Relaxed point defects in CaSrSeTe (R3m)

Each is one defect in a periodic cell, named by the atoms that it adds and removes. Nearby atoms may have rearranged, and its site needn't be the most stable one. Unless it was free, the lattice is the bulk crystal's, which may come from another functional.

One Se vacancy (Ca21Se20Sr21Te21, charge +2), relaxed in r2SCAN+rVV10:
83
Lattice="-8.8526 -7.6665 0 2.2131 -11.4998 0 -4.4263 -2.5555 22.0937" pbc="T T T"
Ca -6.637 -11.502 0.044
Ca -2.176 -11.49 0.033
Ca -8.848 -7.665 0.043
Ca -4.433 -7.7 0.03
Ca -0.022 -7.642 0.032
Ca -2.213 -3.832 0.044
Ca -4.424 -15.333 0.081
Se -6.649 -14.045 1.622
Se -2.196 -14.047 1.621
Se -4.423 -10.23 1.611
Se 0.011 -10.218 1.611
Se -6.64 -6.407 1.623
Se -2.217 -6.385 1.612
Se 0.003 -2.556 1.611
Sr -6.639 -16.61 3.436
Sr -4.422 -12.775 3.438
Sr 0.009 -12.775 3.439
Sr -6.638 -8.954 3.441
Sr -2.211 -8.945 3.432
Sr -4.425 -5.112 3.434
Sr 0 -5.109 3.442
Te -4.424 -15.332 5.455
Te -6.637 -11.501 5.468
Te -2.207 -11.5 5.46
Te -8.85 -7.664 5.464
Te -4.427 -7.666 5.457
Te -0.003 -7.672 5.462
Te -2.211 -3.836 5.46
Ca -6.641 -14.061 7.274
Ca -2.203 -14.061 7.274
Ca -8.853 -10.219 7.278
Ca -4.42 -10.222 7.277
Ca 0.001 -10.224 7.285
Ca -6.638 -6.379 7.276
Ca -2.221 -6.395 7.278
Se -6.644 -16.589 8.932
Se -8.872 -12.791 8.917
Se -4.403 -12.793 8.915
Se 0.023 -12.784 8.934
Se -2.227 -8.962 8.934
Se -6.636 -8.92 8.917
Se -4.425 -5.111 8.939
Sr -6.636 -11.502 10.604
Sr -8.906 -15.344 10.684
Sr -4.426 -15.327 10.679
Sr -2.178 -11.543 10.684
Sr -4.431 -7.67 10.679
Sr -8.832 -7.615 10.684
Sr -2.206 -3.837 10.679
Te -6.742 -14.011 12.745
Te -4.416 -10.334 12.742
Te -8.756 -10.158 12.743
Te -8.853 -17.89 12.82
Te -2.205 -14.126 12.903
Te -2.279 -6.358 12.904
Te -6.58 -6.346 12.902
Ca -4.668 -15.191 14.556
Ca -10.815 -11.36 14.555
Ca -4.427 -7.95 14.556
Ca -8.891 -15.34 14.68
Ca -6.636 -11.502 14.672
Ca -2.187 -11.53 14.68
Ca -8.836 -7.631 14.679
Se -6.614 -16.598 16.327
Se -8.876 -12.776 16.318
Se -4.409 -12.804 16.316
Se -11.063 -8.974 16.328
Se -6.623 -8.921 16.317
Se -2.238 -8.929 16.33
Sr -8.851 -17.889 18.132
Sr -6.611 -14.044 18.139
Sr -8.853 -10.249 18.141
Sr -4.447 -10.207 18.138
Sr -10.897 -14.153 18.237
Sr -2.208 -13.858 18.238
Sr -6.813 -6.489 18.24
Te -4.381 -15.356 20.145
Te -11.105 -11.527 20.148
Te -4.426 -7.62 20.147
Te -11.067 -19.093 20.246
Te -8.784 -15.365 20.246
Te -6.635 -11.5 20.206
Te -8.912 -7.706 20.247

One Se vacancy (Ca21Se20Sr21Te21, charge +1, atomic moments summing to 0.2 μB), relaxed in r2SCAN+rVV10:
83
Lattice="-8.8526 -7.6665 0 2.2131 -11.4998 0 -4.4263 -2.5555 22.0937" pbc="T T T"
Ca -4.426 -15.333 0.027
Ca -6.638 -11.501 0.018
Ca -2.199 -11.496 0.013
Ca -8.85 -7.668 0.02
Ca -4.426 -7.68 0.011
Ca -0.007 -7.659 0.012
Ca -2.209 -3.832 0.021
Se -6.642 -14.052 1.619
Se -2.207 -14.052 1.618
Se -4.425 -10.225 1.617
Se 0.005 -10.221 1.617
Se -6.637 -6.395 1.619
Se -2.213 -6.387 1.617
Se 0.004 -2.557 1.618
Sr -6.637 -16.61 3.424
Sr -4.424 -12.778 3.424
Sr 0.004 -12.778 3.425
Sr -6.637 -8.948 3.427
Sr -2.212 -8.945 3.423
Sr -4.425 -5.11 3.423
Sr 0.001 -5.111 3.428
Te -4.426 -15.332 5.459
Te -6.637 -11.5 5.464
Te -2.21 -11.501 5.46
Te -8.852 -7.666 5.462
Te -4.426 -7.665 5.46
Te -0.001 -7.67 5.462
Te -2.21 -3.836 5.459
Ca -6.64 -14.058 7.287
Ca -2.207 -14.059 7.286
Ca -8.853 -10.22 7.288
Ca -4.423 -10.221 7.288
Ca 0.001 -10.224 7.293
Ca -6.64 -6.384 7.287
Ca -2.216 -6.392 7.289
Se -6.642 -16.6 8.931
Se -8.861 -12.784 8.924
Se -4.413 -12.785 8.922
Se 0.012 -12.781 8.932
Se -2.219 -8.953 8.931
Se -6.637 -8.932 8.924
Se -4.425 -5.111 8.932
Sr -8.88 -15.338 10.707
Sr -4.424 -15.332 10.701
Sr -6.636 -11.501 10.666
Sr -2.195 -11.522 10.706
Sr -4.426 -7.667 10.701
Sr -8.841 -7.639 10.705
Sr -2.209 -3.837 10.701
Te -8.852 -17.89 12.812
Te -6.682 -14.038 12.782
Te -4.42 -10.268 12.778
Te -8.809 -10.193 12.779
Te -2.207 -14.094 12.858
Te -6.605 -6.369 12.858
Te -2.244 -6.373 12.861
Ca -4.549 -15.26 14.632
Ca -10.932 -11.428 14.632
Ca -4.423 -7.815 14.634
Ca -8.872 -15.339 14.691
Ca -6.636 -11.501 14.684
Ca -2.198 -11.515 14.688
Ca -8.844 -7.646 14.689
Se -6.628 -16.605 16.324
Se -8.861 -12.774 16.319
Se -4.418 -12.789 16.318
Se -11.064 -8.958 16.322
Se -6.628 -8.935 16.319
Se -2.225 -8.94 16.325
Sr -8.853 -17.889 18.126
Sr -6.628 -14.049 18.131
Sr -8.849 -10.232 18.132
Sr -4.435 -10.219 18.131
Sr -11.015 -14.085 18.157
Sr -2.211 -13.996 18.157
Sr -6.692 -6.419 18.157
Te -11.065 -19.155 20.215
Te -8.835 -15.34 20.213
Te -4.41 -15.342 20.187
Te -11.079 -11.51 20.186
Te -6.636 -11.502 20.209
Te -8.862 -7.673 20.215
Te -4.426 -7.65 20.185

One Te vacancy (Ca21Se21Sr21Te20, charge +2), relaxed in r2SCAN+rVV10:
83
Lattice="-8.8526 -7.6665 0 2.2131 -11.4998 0 -4.4263 -2.5555 22.0937" pbc="T T T"
Ca -6.634 -19.149 0.007
Ca -6.639 -11.499 0.014
Ca -2.201 -11.515 0.01
Ca -0.019 -7.667 0.009
Ca -4.594 -15.241 0.14
Ca -4.426 -7.857 0.139
Ca -2.053 -3.731 0.138
Se -2.216 -14.101 1.551
Se -6.696 -14.029 1.647
Se -4.419 -10.284 1.646
Se -0.001 -10.221 1.593
Se -6.602 -6.367 1.554
Se -2.253 -6.364 1.551
Se 0.05 -2.521 1.647
Sr -4.428 -5.109 3.441
Sr -6.654 -16.625 3.458
Sr -4.426 -12.795 3.486
Sr -0.01 -12.76 3.457
Sr -6.624 -8.937 3.486
Sr -2.195 -8.946 3.46
Sr -0.015 -5.104 3.488
Te -4.433 -15.353 5.46
Te -6.639 -11.5 5.47
Te -2.214 -11.501 5.462
Te -8.855 -7.667 5.464
Te -4.41 -7.656 5.462
Te -0.002 -7.669 5.464
Te -2.229 -3.82 5.462
Ca -6.64 -14.058 7.313
Ca -2.223 -14.056 7.315
Ca -8.855 -10.223 7.314
Ca -4.427 -10.218 7.312
Ca -0.003 -10.223 7.318
Ca -6.638 -6.394 7.317
Ca -2.211 -6.382 7.316
Se -6.639 -16.613 8.921
Se -8.851 -12.779 8.923
Se -4.429 -12.776 8.923
Se -0.002 -12.777 8.921
Se -6.641 -8.945 8.924
Se -2.218 -8.943 8.922
Se -4.425 -5.109 8.922
Sr -8.854 -15.341 10.699
Sr -4.424 -15.334 10.7
Sr -6.641 -11.501 10.702
Sr -2.216 -11.498 10.701
Sr -8.854 -7.667 10.707
Sr -4.432 -7.662 10.7
Sr -2.209 -3.832 10.7
Te -8.859 -17.9 12.818
Te -6.639 -14.061 12.806
Te -2.208 -14.053 12.808
Te -8.842 -10.221 12.816
Te -4.434 -10.219 12.808
Te -6.648 -6.378 12.818
Te -2.213 -6.39 12.795
Ca -8.855 -15.341 14.637
Ca -11.055 -11.501 14.636
Ca -4.431 -7.659 14.637
Ca -4.426 -15.312 14.656
Ca -6.621 -11.513 14.655
Ca -2.235 -11.512 14.654
Ca -8.853 -7.668 14.668
Se -8.848 -12.829 16.301
Se -4.427 -12.779 16.343
Se -2.259 -8.924 16.3
Se -4.383 -5.083 16.299
Se -6.642 -16.644 16.368
Se -11.042 -8.929 16.366
Se -6.668 -8.927 16.369
Sr -8.976 -17.819 17.979
Sr -8.852 -10.363 17.979
Sr -6.519 -6.315 17.98
Sr -11.064 -14.058 18.1
Sr -6.628 -14.072 18.098
Sr -2.208 -14.041 18.099
Sr -4.444 -10.222 18.097
Te -10.996 -19.155 20.197
Te -8.825 -15.412 20.204
Te -4.454 -15.401 20.197
Te -11.013 -11.441 20.2
Te -6.686 -11.441 20.2
Te -4.501 -7.645 20.202

One Te vacancy (Ca21Se21Sr21Te20, charge +1, atomic moments summing to 0.2 μB), relaxed in r2SCAN+rVV10:
83
Lattice="-8.8526 -7.6665 0 2.2131 -11.4998 0 -4.4263 -2.5555 22.0937" pbc="T T T"
Ca -6.637 -11.5 -0.002
Ca -2.209 -11.499 0.001
Ca -0.004 -7.667 -0.001
Ca -4.492 -15.3 0.051
Ca -4.425 -7.742 0.05
Ca -2.149 -3.794 0.051
Se -6.649 -14.051 1.62
Se -2.215 -14.08 1.58
Se -4.426 -10.232 1.622
Se 0 -10.221 1.607
Se -6.619 -6.379 1.582
Se -2.234 -6.375 1.583
Se 0.009 -2.55 1.621
Sr -6.644 -16.617 3.435
Sr -4.426 -12.782 3.442
Sr -0.006 -12.771 3.433
Sr -6.636 -8.941 3.443
Sr -2.205 -8.943 3.436
Sr -4.428 -5.11 3.432
Sr -0.003 -5.111 3.445
Te -4.432 -15.338 5.46
Te -6.639 -11.499 5.461
Te -2.216 -11.502 5.458
Te -8.854 -7.668 5.459
Te -4.422 -7.663 5.46
Te -0.001 -7.667 5.462
Te -2.218 -3.827 5.46
Ca -6.641 -14.055 7.305
Ca -2.218 -14.056 7.307
Ca -8.854 -10.222 7.305
Ca -4.428 -10.22 7.305
Ca -0.002 -10.224 7.306
Ca -6.64 -6.391 7.306
Ca -2.214 -6.385 7.306
Se -6.641 -16.612 8.926
Se -8.853 -12.777 8.926
Se -4.429 -12.776 8.925
Se -0.002 -12.778 8.926
Se -6.64 -8.945 8.927
Se -2.215 -8.944 8.926
Se -4.427 -5.11 8.926
Sr -8.854 -15.335 10.714
Sr -4.425 -15.332 10.714
Sr -6.64 -11.501 10.715
Sr -2.217 -11.5 10.715
Sr -8.853 -7.667 10.716
Sr -4.429 -7.664 10.716
Sr -2.213 -3.834 10.715
Te -8.857 -17.891 12.811
Te -6.641 -14.057 12.81
Te -2.212 -14.054 12.812
Te -8.852 -10.224 12.811
Te -4.429 -10.22 12.811
Te -6.643 -6.384 12.81
Te -2.213 -6.389 12.807
Ca -8.854 -15.33 14.675
Ca -4.427 -15.327 14.677
Ca -11.068 -11.504 14.675
Ca -6.634 -11.504 14.676
Ca -2.221 -11.502 14.679
Ca -8.853 -7.667 14.676
Ca -4.422 -7.666 14.674
Se -6.644 -16.618 16.333
Se -8.854 -12.772 16.326
Se -4.427 -12.778 16.327
Se -11.062 -8.943 16.331
Se -6.644 -8.94 16.33
Se -2.208 -8.945 16.328
Se -4.43 -5.116 16.326
Sr -8.862 -17.888 18.076
Sr -11.063 -14.055 18.109
Sr -6.639 -14.052 18.103
Sr -2.218 -14.059 18.104
Sr -8.851 -10.231 18.074
Sr -4.424 -10.222 18.102
Sr -6.633 -6.383 18.074
Te -11.026 -19.173 20.199
Te -8.828 -15.38 20.202
Te -4.456 -15.375 20.199
Te -11.034 -11.462 20.2
Te -6.661 -11.458 20.198
Te -4.471 -7.654 20.2
Ca -2.216 -14.054 22.091

One Sr vacancy (Ca21Se21Sr20Te21, charge -2), relaxed in r2SCAN+rVV10:
83
Lattice="-8.8526 -7.6665 0 2.2131 -11.4998 0 -4.4263 -2.5555 22.0937" pbc="T T T"
Ca -6.642 -11.498 0.032
Ca -2.211 -11.484 0.026
Ca 2.195 -11.507 0.026
Ca 0.011 -7.678 0.027
Ca -4.373 -15.362 0.09
Ca -4.432 -7.602 0.091
Ca -2.27 -3.869 0.089
Se -2.213 -13.958 1.544
Se -6.729 -6.438 1.545
Se -2.13 -6.439 1.545
Se -6.627 -14.05 1.625
Se -4.438 -10.213 1.623
Se -0.002 -10.222 1.645
Se -0.006 -2.57 1.625
Sr -6.557 -16.619 3.422
Sr -4.379 -12.843 3.424
Sr -0.051 -12.846 3.42
Sr -6.609 -8.873 3.424
Sr -2.25 -8.869 3.421
Sr -0.082 -5.121 3.425
Te -6.641 -11.502 5.431
Te -4.409 -15.341 5.484
Te -2.207 -11.481 5.466
Te -8.875 -7.674 5.468
Te 0.011 -7.683 5.467
Te -4.432 -7.647 5.482
Te -2.231 -3.846 5.484
Ca -2.214 -14.081 7.238
Ca -6.62 -6.376 7.239
Ca -2.24 -6.378 7.238
Ca -6.611 -14.061 7.252
Ca -8.873 -10.248 7.255
Ca -4.441 -10.194 7.252
Ca -0.002 -10.223 7.288
Se -6.646 -16.618 8.953
Se -8.843 -12.787 8.95
Se -4.425 -12.764 8.95
Se -0.006 -12.771 8.954
Se -6.652 -8.949 8.951
Se -2.208 -8.947 8.953
Se -4.427 -5.112 8.962
Sr -8.854 -15.333 10.703
Sr -4.429 -15.332 10.698
Sr -6.64 -11.5 10.704
Sr -2.217 -11.5 10.704
Sr -8.853 -7.669 10.703
Sr -4.428 -7.669 10.701
Sr -2.211 -3.834 10.7
Te -8.854 -17.89 12.821
Te -6.639 -14.055 12.817
Te -2.216 -14.056 12.816
Te -8.855 -10.223 12.821
Te -4.428 -10.222 12.818
Te -6.643 -6.389 12.816
Te -2.213 -6.389 12.817
Ca -8.852 -15.334 14.699
Ca -4.429 -15.333 14.698
Ca -11.068 -11.5 14.698
Ca -6.64 -11.501 14.7
Ca -2.215 -11.501 14.7
Ca -8.854 -7.667 14.703
Ca -4.428 -7.668 14.697
Se -6.641 -16.612 16.316
Se -8.855 -12.777 16.311
Se -4.428 -12.78 16.315
Se -11.069 -8.944 16.315
Se -6.643 -8.945 16.315
Se -2.214 -8.944 16.31
Se -4.43 -5.113 16.309
Sr -8.857 -17.884 18.139
Sr -11.069 -14.055 18.134
Sr -6.645 -14.058 18.139
Sr -2.213 -14.059 18.139
Sr -8.859 -10.224 18.14
Sr -4.427 -10.219 18.137
Sr -6.638 -6.392 18.14
Te -11.058 -19.163 20.187
Te -8.866 -15.338 20.195
Te -4.429 -15.346 20.185
Te -11.057 -11.504 20.194
Te -6.65 -11.496 20.184
Te -8.857 -7.666 20.186
Te -4.427 -7.658 20.195

One Sr vacancy (Ca21Se21Sr20Te21, charge -1, atomic moments summing to 0.6 μB), relaxed in r2SCAN+rVV10:
83
Lattice="-8.8526 -7.6665 0 2.2131 -11.4998 0 -4.4263 -2.5555 22.0937" pbc="T T T"
Ca -6.642 -11.499 0.026
Ca -2.214 -11.487 0.019
Ca 2.198 -11.505 0.019
Ca 0.008 -7.675 0.021
Ca -4.371 -15.363 0.086
Ca -4.431 -7.6 0.086
Ca -2.272 -3.869 0.083
Se -2.216 -13.961 1.545
Se -6.728 -6.434 1.546
Se -6.629 -14.051 1.625
Se -4.438 -10.212 1.627
Se -0.002 -10.222 1.641
Se -2.132 -6.435 1.552
Se -0.01 -2.568 1.625
Sr -6.566 -16.62 3.399
Sr -4.383 -12.84 3.399
Sr -0.062 -12.835 3.39
Sr -6.624 -8.869 3.385
Sr -2.238 -8.872 3.39
Sr -0.07 -5.122 3.396
Te -6.633 -11.478 5.431
Te -4.395 -15.358 5.472
Te -2.223 -11.474 5.465
Te -8.881 -7.69 5.463
Te 0.012 -7.674 5.46
Te -4.429 -7.605 5.459
Te -2.259 -3.866 5.465
Ca -6.602 -14.069 7.272
Ca -2.22 -14.08 7.276
Ca -8.866 -10.257 7.289
Ca -4.427 -10.198 7.293
Ca 0.001 -10.226 7.303
Ca -6.634 -6.38 7.283
Ca -2.211 -6.391 7.291
Se -6.645 -16.62 8.949
Se -8.837 -12.788 8.947
Se -4.423 -12.766 8.945
Se -0.001 -12.78 8.942
Se -6.645 -8.95 8.941
Se -2.207 -8.95 8.949
Se -4.424 -5.117 8.955
Sr -8.85 -15.336 10.724
Sr -4.426 -15.335 10.719
Sr -6.636 -11.502 10.724
Sr -2.211 -11.505 10.723
Sr -8.853 -7.671 10.721
Sr -4.425 -7.668 10.724
Sr -2.211 -3.837 10.721
Te -8.853 -17.893 12.817
Te -6.638 -14.056 12.816
Te -2.215 -14.057 12.815
Te -8.853 -10.225 12.815
Te -4.426 -10.223 12.815
Te -6.642 -6.391 12.814
Te -2.211 -6.39 12.816
Ca -8.852 -15.335 14.699
Ca -4.429 -15.334 14.699
Ca -11.068 -11.499 14.698
Ca -6.641 -11.5 14.7
Ca -2.215 -11.501 14.7
Ca -8.855 -7.668 14.702
Ca -4.428 -7.667 14.698
Se -6.642 -16.611 16.316
Se -8.856 -12.778 16.311
Se -4.429 -12.779 16.314
Se -11.069 -8.944 16.315
Se -6.643 -8.944 16.315
Se -2.216 -8.944 16.31
Se -4.43 -5.111 16.309
Sr -8.858 -17.885 18.125
Sr -11.07 -14.056 18.12
Sr -6.645 -14.056 18.125
Sr -2.214 -14.058 18.125
Sr -8.859 -10.225 18.126
Sr -4.427 -10.22 18.124
Sr -6.639 -6.389 18.126
Te -11.062 -19.158 20.194
Te -8.872 -15.336 20.199
Te -4.432 -15.341 20.192
Te -11.061 -11.502 20.201
Te -6.657 -11.49 20.192
Te -8.861 -7.662 20.19
Te -4.434 -7.654 20.201

One Ca vacancy (Ca20Se21Sr21Te21, charge -2), relaxed in r2SCAN+rVV10:
83
Lattice="-8.8526 -7.6665 0 2.2131 -11.4998 0 -4.4263 -2.5555 22.0937" pbc="T T T"
Ca -4.427 -15.335 0.023
Ca -6.641 -11.5 0.024
Ca -2.211 -11.503 0.023
Ca -8.852 -7.67 0.026
Ca -4.427 -7.67 0.021
Ca 0.001 -7.667 0.021
Ca -2.21 -3.836 0.025
Se -6.644 -14.06 1.602
Se -2.211 -14.053 1.601
Se -4.424 -10.22 1.604
Se -0.003 -10.225 1.605
Se -6.635 -6.395 1.602
Se -2.21 -6.394 1.603
Se 0.002 -2.559 1.599
Sr -2.212 -8.946 3.432
Sr -6.63 -16.626 3.46
Sr -4.439 -12.782 3.459
Sr 0.027 -12.796 3.492
Sr -6.663 -8.964 3.493
Sr -4.421 -5.1 3.458
Sr 0.001 -5.085 3.493
Te -4.427 -15.336 5.488
Te -6.641 -11.506 5.454
Te -2.222 -11.486 5.454
Te -8.853 -7.671 5.456
Te -4.406 -7.667 5.456
Te -0.006 -7.686 5.459
Te -2.215 -3.837 5.45
Ca -6.681 -14.013 7.294
Ca -2.151 -14.044 7.292
Ca 0.019 -10.286 7.301
Ca -4.49 -10.214 7.299
Ca -6.658 -6.453 7.292
Ca -2.171 -6.341 7.301
Se -6.625 -16.63 8.924
Se -4.448 -12.786 8.926
Se -2.212 -8.948 8.916
Se -4.418 -5.093 8.924
Se -8.853 -12.924 8.998
Se -0.125 -12.709 8.999
Se -6.511 -8.874 8.999
Sr -6.695 -11.474 10.612
Sr -8.849 -7.732 10.61
Sr -2.16 -3.804 10.613
Sr -8.847 -15.39 10.712
Sr -4.425 -15.337 10.685
Sr -2.264 -11.481 10.71
Sr -4.38 -7.636 10.712
Te -8.848 -17.918 12.837
Te -2.209 -14.07 12.815
Te -6.631 -14.048 12.816
Te -8.853 -10.225 12.821
Te -4.452 -10.216 12.837
Te -6.653 -6.388 12.817
Te -2.193 -6.375 12.839
Ca -8.842 -15.341 14.678
Ca -4.426 -15.335 14.672
Ca -11.068 -11.497 14.673
Ca -6.641 -11.507 14.673
Ca -2.222 -11.509 14.677
Ca -8.848 -7.668 14.672
Ca -4.428 -7.658 14.677
Se -6.637 -16.613 16.334
Se -8.851 -12.779 16.33
Se -4.428 -12.783 16.334
Se -11.067 -8.947 16.33
Se -6.642 -8.945 16.331
Se -2.214 -8.947 16.33
Se -4.429 -5.111 16.332
Sr -8.854 -17.89 18.115
Sr -11.066 -14.055 18.113
Sr -6.64 -14.057 18.118
Sr -2.213 -14.058 18.116
Sr -8.852 -10.223 18.116
Sr -4.428 -10.224 18.114
Sr -6.64 -6.391 18.117
Te -11.065 -19.172 20.198
Te -8.855 -15.334 20.199
Te -4.425 -15.336 20.2
Te -11.067 -11.499 20.198
Te -6.638 -11.503 20.195
Te -8.853 -7.666 20.199
Te -4.424 -7.668 20.196

One Ca vacancy (Ca20Se21Sr21Te21, charge -1, atomic moments summing to 0.6 μB), relaxed in r2SCAN+rVV10:
83
Lattice="-8.8526 -7.6665 0 2.2131 -11.4998 0 -4.4263 -2.5555 22.0937" pbc="T T T"
Ca -6.643 -11.497 0.002
Ca -2.216 -11.501 -0.001
Ca -4.427 -7.668 0.002
Ca -0.003 -7.662 -0.001
Ca -2.211 -3.833 0.002
Ca -0.002 -0.005 -0.001
Se -6.643 -14.061 1.606
Se -2.22 -14.05 1.602
Se -4.423 -10.222 1.604
Se -0.005 -10.223 1.602
Se -6.638 -6.392 1.611
Se -2.21 -6.386 1.613
Se -0.001 -2.553 1.609
Sr -6.646 -16.623 3.407
Sr -4.449 -12.773 3.441
Sr -0.009 -12.777 3.428
Sr -6.639 -8.96 3.442
Sr -2.215 -8.945 3.412
Sr -4.424 -5.088 3.415
Sr 0.008 -5.09 3.453
Te -4.443 -15.372 5.482
Te -6.662 -11.479 5.463
Te -2.225 -11.494 5.457
Te -8.856 -7.718 5.489
Te 0.011 -7.694 5.453
Te -4.395 -7.639 5.456
Te -2.188 -3.802 5.482
Ca -6.679 -14.016 7.326
Ca -2.173 -14.034 7.336
Ca -0.005 -10.282 7.345
Ca -4.477 -10.211 7.325
Ca -2.149 -6.363 7.344
Ca -6.627 -6.46 7.35
Se -6.622 -16.638 8.92
Se -4.449 -12.786 8.927
Se -2.212 -8.95 8.925
Se -4.406 -5.095 8.925
Se -8.848 -12.924 8.998
Se -0.12 -12.715 8.99
Se -6.506 -8.881 8.998
Sr -6.695 -11.474 10.631
Sr -8.847 -7.739 10.629
Sr -2.153 -3.804 10.633
Sr -8.841 -15.388 10.731
Sr -4.424 -15.34 10.703
Sr -2.257 -11.489 10.729
Sr -4.384 -7.64 10.734
Te -8.845 -17.922 12.829
Te -2.208 -14.074 12.807
Te -6.626 -14.048 12.809
Te -8.85 -10.228 12.815
Te -4.449 -10.221 12.827
Te -6.653 -6.39 12.809
Te -2.191 -6.377 12.832
Ca -8.843 -15.341 14.682
Ca -4.427 -15.335 14.678
Ca -11.068 -11.497 14.677
Ca -6.642 -11.505 14.679
Ca -2.223 -11.509 14.681
Ca -8.848 -7.67 14.677
Ca -4.428 -7.659 14.682
Se -6.638 -16.615 16.33
Se -8.851 -12.779 16.327
Se -4.429 -12.784 16.331
Se -11.067 -8.948 16.327
Se -6.642 -8.945 16.328
Se -2.214 -8.947 16.327
Se -4.428 -5.111 16.33
Sr -8.854 -17.891 18.113
Sr -11.066 -14.055 18.111
Sr -6.641 -14.058 18.114
Sr -2.214 -14.057 18.115
Sr -8.854 -10.222 18.113
Sr -4.428 -10.224 18.11
Sr -6.641 -6.391 18.115
Te -11.069 -19.168 20.205
Te -8.857 -15.332 20.203
Te -4.428 -15.335 20.204
Te -11.067 -11.497 20.204
Te -6.641 -11.5 20.202
Te -8.855 -7.666 20.206
Te -4.425 -7.668 20.201
Ca -8.857 -17.888 22.091

One interstitial Te atom (Ca21Se21Sr21Te22, charge -2), loosely relaxed in r2SCAN+rVV10:
85
Lattice="-8.8526 -7.6665 0 2.2131 -11.4998 0 -4.4263 -2.5555 22.0937" pbc="T T T"
Ca -4.427 -15.338 0.013
Ca -6.638 -11.498 0.009
Ca -2.216 -11.5 0.012
Ca -4.43 -7.668 0.01
Ca -0.003 -7.667 0.012
Ca -2.211 -3.831 0.013
Ca -0.001 -0.005 0.008
Se -6.641 -14.056 1.636
Se -2.214 -14.055 1.636
Se -4.426 -10.223 1.636
Se -0.001 -10.222 1.637
Se -6.641 -6.39 1.638
Se -2.213 -6.388 1.636
Se 0.004 -2.557 1.636
Sr -6.641 -16.61 3.432
Sr -4.431 -12.776 3.43
Sr 0 -12.78 3.43
Sr -6.634 -8.944 3.432
Sr -2.216 -8.946 3.43
Sr -4.425 -5.109 3.432
Sr -0.002 -5.112 3.431
Te -4.426 -15.325 5.438
Te -6.65 -11.497 5.448
Te -2.215 -11.509 5.448
Te -8.847 -7.673 5.44
Te -0.01 -7.669 5.437
Te -4.421 -7.661 5.452
Te -2.212 -3.832 5.453
Ca -6.668 -14.062 7.31
Ca -2.222 -14.067 7.329
Ca -8.859 -10.209 7.332
Ca -4.429 -10.223 7.302
Ca 0.013 -10.242 7.309
Ca -6.63 -6.361 7.31
Ca -2.2 -6.388 7.324
Se -6.639 -16.616 8.806
Se -8.866 -12.772 8.915
Se -4.498 -12.805 8.865
Se -0.005 -12.789 8.91
Se -2.159 -8.986 8.865
Se -6.627 -8.869 8.871
Se -4.41 -5.104 8.906
Sr -2.356 -11.613 10.678
Sr -6.67 -11.334 10.673
Sr -4.271 -7.717 10.683
Sr -8.779 -15.375 10.8
Sr -4.491 -15.384 10.826
Sr -8.862 -7.595 10.811
Sr -2.217 -3.834 10.762
Te -9.393 -18.206 12.83
Te -6.678 -16.628 12.774
Te -2.243 -14.164 12.831
Te -6.534 -13.463 12.823
Te -4.435 -10.174 12.814
Te -8.913 -10.13 12.828
Te -6.087 -6.605 12.826
Te -2.057 -6.379 12.829
Ca -8.756 -15.396 14.628
Ca -4.516 -15.407 14.587
Ca -8.882 -7.568 14.615
Ca -11.065 -11.502 14.701
Ca -2.396 -11.634 14.761
Ca -6.661 -11.297 14.76
Ca -4.233 -7.737 14.757
Se -8.856 -12.76 16.358
Se -4.494 -12.801 16.416
Se -11.083 -8.961 16.365
Se -2.163 -8.985 16.414
Se -6.626 -8.875 16.404
Se -4.399 -5.114 16.369
Se -6.641 -16.619 16.493
Sr -8.846 -17.923 18.136
Sr -11.044 -14.057 18.112
Sr -6.673 -14.052 18.131
Sr -2.226 -14.071 18.109
Sr -8.859 -10.206 18.105
Sr -4.428 -10.221 18.134
Sr -6.615 -6.363 18.13
Te -11.07 -19.176 20.245
Te -4.433 -15.327 20.25
Te -11.066 -11.499 20.237
Te -6.647 -11.496 20.244
Te -4.42 -7.663 20.246
Te -8.857 -15.343 20.253
Te -8.841 -7.672 20.253
